Relaxed structures from a DFT study of these cases:
- an inhibitor layer of butylsilane (bound by SiH3(nBu) → SiC4H11* + ½ H2) on bare TiN(100)
- a full inhibitor layer of butylsilane (bound by SiH3(nBu) → SiC4H11* + ½ H2) on bare TiN(100)

They can include metastable forms and reference structures, such as a clean host or a free molecule. Learned potentials proposed many of the starting structures, and made any amorphous part.

A slab (C36H99N80Si9Ti80), relaxed in r2SCAN+rVV10 with the first 80 atoms held:
304
Lattice="13.3585 0 0 0 13.3585 0 0 0 27.5" pbc="T T F"
N 0 0 6
N 6.679 0 6
Ti 4.676 0.668 6
Ti 11.355 0.668 6
N 2.672 1.336 6
N 9.351 1.336 6
Ti 0.668 2.004 6
Ti 7.347 2.004 6
N 5.343 2.672 6
N 12.023 2.672 6
Ti 3.34 3.34 6
Ti 10.019 3.34 6
N 1.336 4.008 6
N 8.015 4.008 6
Ti 6.011 4.676 6
Ti 12.691 4.676 6
N 4.008 5.343 6
N 10.687 5.343 6
Ti 2.004 6.011 6
Ti 8.683 6.011 6
N 0 6.679 6
N 6.679 6.679 6
Ti 4.676 7.347 6
Ti 11.355 7.347 6
N 2.672 8.015 6
N 9.351 8.015 6
Ti 0.668 8.683 6
Ti 7.347 8.683 6
N 5.343 9.351 6
N 12.023 9.351 6
Ti 3.34 10.019 6
Ti 10.019 10.019 6
N 1.336 10.687 6
N 8.015 10.687 6
Ti 6.011 11.355 6
Ti 12.691 11.355 6
N 4.008 12.023 6
N 10.687 12.023 6
Ti 2.004 12.691 6
Ti 8.683 12.691 6
Ti 0 0 8.112
Ti 6.679 0 8.112
N 4.676 0.668 8.112
N 11.355 0.668 8.112
Ti 2.672 1.336 8.112
Ti 9.351 1.336 8.112
N 0.668 2.004 8.112
N 7.347 2.004 8.112
Ti 5.343 2.672 8.112
Ti 12.023 2.672 8.112
N 3.34 3.34 8.112
N 10.019 3.34 8.112
Ti 1.336 4.008 8.112
Ti 8.015 4.008 8.112
N 6.011 4.676 8.112
N 12.691 4.676 8.112
Ti 4.008 5.343 8.112
Ti 10.687 5.343 8.112
N 2.004 6.011 8.112
N 8.683 6.011 8.112
Ti 0 6.679 8.112
Ti 6.679 6.679 8.112
N 4.676 7.347 8.112
N 11.355 7.347 8.112
Ti 2.672 8.015 8.112
Ti 9.351 8.015 8.112
N 0.668 8.683 8.112
N 7.347 8.683 8.112
Ti 5.343 9.351 8.112
Ti 12.023 9.351 8.112
N 3.34 10.019 8.112
N 10.019 10.019 8.112
Ti 1.336 10.687 8.112
Ti 8.015 10.687 8.112
N 6.011 11.355 8.112
N 12.691 11.355 8.112
Ti 4.008 12.023 8.112
Ti 10.687 12.023 8.112
N 2.004 12.691 8.112
N 8.683 12.691 8.112
N 6.676 0.01 10.242
Ti 4.676 0.697 10.228
Ti 11.359 0.676 10.247
N 2.668 1.347 10.237
Ti 0.661 2.013 10.24
Ti 7.35 2.008 10.245
N 12.018 2.682 10.246
Ti 10.012 3.347 10.242
Ti 3.337 3.355 10.244
N 8.012 4.015 10.25
Ti 6.009 4.677 10.24
Ti 12.691 4.685 10.242
N 4.003 5.35 10.248
Ti 1.997 6.029 10.246
Ti 8.685 6.018 10.245
N 13.353 6.69 10.248
Ti 4.677 7.339 10.235
Ti 11.348 7.356 10.243
N 2.672 8.014 10.25
N 9.352 8.024 10.248
Ti 0.666 8.695 10.242
Ti 7.357 8.679 10.229
Ti 3.314 10.007 10.225
Ti 10.015 10.033 10.249
N 1.332 10.697 10.242
Ti 6.039 11.365 10.225
Ti 12.69 11.358 10.245
N 4.007 12.028 10.247
N 10.686 12.032 10.249
Ti 1.98 12.709 10.232
Ti 8.679 12.702 10.239
N 13.354 0.002 10.255
N 9.354 1.337 10.256
N 5.344 2.675 10.255
N 1.336 4.012 10.254
N 10.688 5.344 10.257
N 6.681 6.675 10.252
N 5.34 9.358 10.251
N 12.021 9.354 10.257
N 8.019 10.687 10.25
Ti 5.34 9.362 12.245
Ti 4.009 12.024 12.231
Ti 6.666 0.009 12.319
N 4.645 0.649 12.286
N 11.384 0.688 12.33
Ti 2.653 1.358 12.308
N 0.637 1.994 12.313
N 7.372 2.019 12.329
Ti 12.013 2.69 12.324
N 9.989 3.328 12.32
N 3.367 3.359 12.326
Ti 8 4.023 12.332
N 5.979 4.661 12.318
N 12.719 4.699 12.326
Ti 3.996 5.367 12.324
N 1.973 6.002 12.321
N 8.71 6.029 12.331
Ti 13.345 6.702 12.326
N 11.324 7.339 12.318
N 4.71 7.369 12.32
Ti 9.336 8.037 12.324
N 0.697 8.708 12.325
N 7.313 8.669 12.3
N 10.044 10.041 12.334
Ti 1.34 10.709 12.325
N 12.665 11.345 12.325
Ti 10.672 12.043 12.33
N 2.035 12.713 12.31
N 8.65 12.678 12.316
Ti 0.002 0.005 12.407
Ti 9.348 1.35 12.399
Ti 5.339 2.672 12.398
Ti 1.334 4.026 12.396
Ti 10.683 5.356 12.401
Ti 6.683 6.682 12.396
Ti 2.668 8.045 12.382
Ti 12.02 9.369 12.402
N 3.347 10.034 12.388
Ti 8.004 10.708 12.385
N 5.999 11.359 12.375
H 2.466 1.539 14.234
H 6.515 0.179 14.293
H 11.854 2.905 14.264
H 7.78 4.2 14.294
H 3.825 5.625 14.3
H 13.159 6.919 14.277
H 9.069 8.236 14.28
H 1.226 10.916 14.271
H 10.49 12.256 14.282
Si 5.65 1.419 14.719
Si 1.78 2.858 14.734
Si 3.087 6.939 14.716
Si 8.346 9.554 14.724
Si 9.765 0.208 14.759
Si 11.122 4.205 14.758
Si 7.083 5.53 14.763
Si 12.405 8.209 14.762
Si 0.464 12.207 14.768
H 4.458 0.614 15.153
H 11.211 7.501 15.33
H 7.099 8.905 15.254
H 0.611 2.172 15.374
H 9.941 3.502 15.355
H 5.863 4.898 15.363
H 1.922 6.286 15.39
H 12.659 11.478 15.372
H 8.573 12.897 15.374
H 5.269 7.668 15.549
H 3.851 3.826 15.717
H 3.774 9.697 15.75
H 13.106 5.255 15.849
H 2.453 13.259 15.848
H 11.714 1.308 15.862
H 9.082 6.511 15.888
H 0.961 9.306 15.901
H 10.246 10.63 15.896
C 4.278 7.608 16.019
H 7.599 2.009 16.149
C 3.016 3.242 16.122
C 10.906 0.652 16.207
C 12.285 4.62 16.203
C 8.215 5.935 16.232
C 0.159 8.641 16.24
C 9.421 9.986 16.222
C 1.634 12.625 16.209
C 6.515 1.971 16.309
H 3.44 2.278 16.43
H 6.206 3.009 16.482
H 12.747 3.671 16.503
H 2.099 11.684 16.529
H 11.388 13.079 16.529
H 8.608 4.974 16.587
H 0.647 7.71 16.553
C 3.903 8.982 16.579
H 9.882 9.053 16.569
H 4.375 6.88 16.834
H 5.904 9.586 17.023
H 8.149 11.544 17.036
H 0.433 0.837 17.097
H 9.691 2.212 17.101
H 2.027 4.919 17.067
H 7.135 7.62 17.064
H 2.931 8.93 17.083
H 12.289 10.181 17.147
H 11.16 6.21 17.153
C 2.438 3.943 17.349
H 6.588 0.122 17.441
C 10.189 1.282 17.402
C 11.617 5.253 17.424
C 7.528 6.653 17.395
C 12.801 9.259 17.441
C 8.668 10.641 17.38
H 4.452 11.625 17.36
C 0.956 13.286 17.412
C 6.156 1.126 17.533
H 5.069 0.975 17.565
C 4.948 9.518 17.55
H 9.394 0.609 17.748
H 1.595 3.364 17.746
H 6.658 6.071 17.726
H 7.89 9.961 17.744
H 10.795 4.613 17.768
H 12.016 8.577 17.794
H 0.184 12.617 17.813
H 4.352 4.643 18.027
H 2.713 0.943 18.11
C 4.595 10.873 18.142
H 11.927 2.254 18.195
H 0.061 6.104 18.228
H 1.172 10.253 18.233
H 10.383 11.661 18.177
H 9.32 7.47 18.254
H 5.094 8.785 18.352
C 1.939 0.287 18.524
C 3.475 4.136 18.451
C 9.585 11.004 18.544
C 11.138 1.585 18.557
C 12.593 5.472 18.576
C 8.459 6.876 18.583
C 0.394 9.569 18.594
H 3.669 10.817 18.721
H 3.828 3.153 18.786
H 13.047 4.512 18.849
H 5.381 11.238 18.808
H 11.644 0.66 18.856
C 6.592 1.761 18.851
H 7.685 1.779 18.904
H 6.272 2.81 18.858
H 8.865 5.911 18.906
H 0.911 8.648 18.892
H 10.082 10.095 18.902
H 2.459 12.74 18.854
H 2.618 5.926 19.32
H 0.763 1.881 19.412
H 8.374 12.607 19.351
H 9.922 3.125 19.483
H 7.392 8.549 19.462
H 12.542 11.11 19.525
C 2.937 4.928 19.634
H 11.495 7.065 19.56
C 1.276 0.964 19.715
C 8.846 11.68 19.688
C 10.448 2.208 19.762
C 11.946 6.1 19.803
C 7.775 7.568 19.754
C 13.053 10.183 19.799
H 4.92 1.081 20.049
C 6.013 1.043 20.063
H 2.069 4.43 20.075
H 6.927 6.98 20.116
H 8.057 11.034 20.084
H 6.3 13.347 20.075
H 0.53 0.31 20.175
H 9.712 1.524 20.192
H 11.154 5.459 20.199
H 12.299 9.503 20.205
H 3.687 5.046 20.417
H 2.006 1.228 20.484
H 11.166 2.461 20.546
H 9.518 11.93 20.512
H 12.674 6.263 20.6
H 8.462 7.714 20.59
H 0.4 10.413 20.598
H 6.353 1.491 20.999
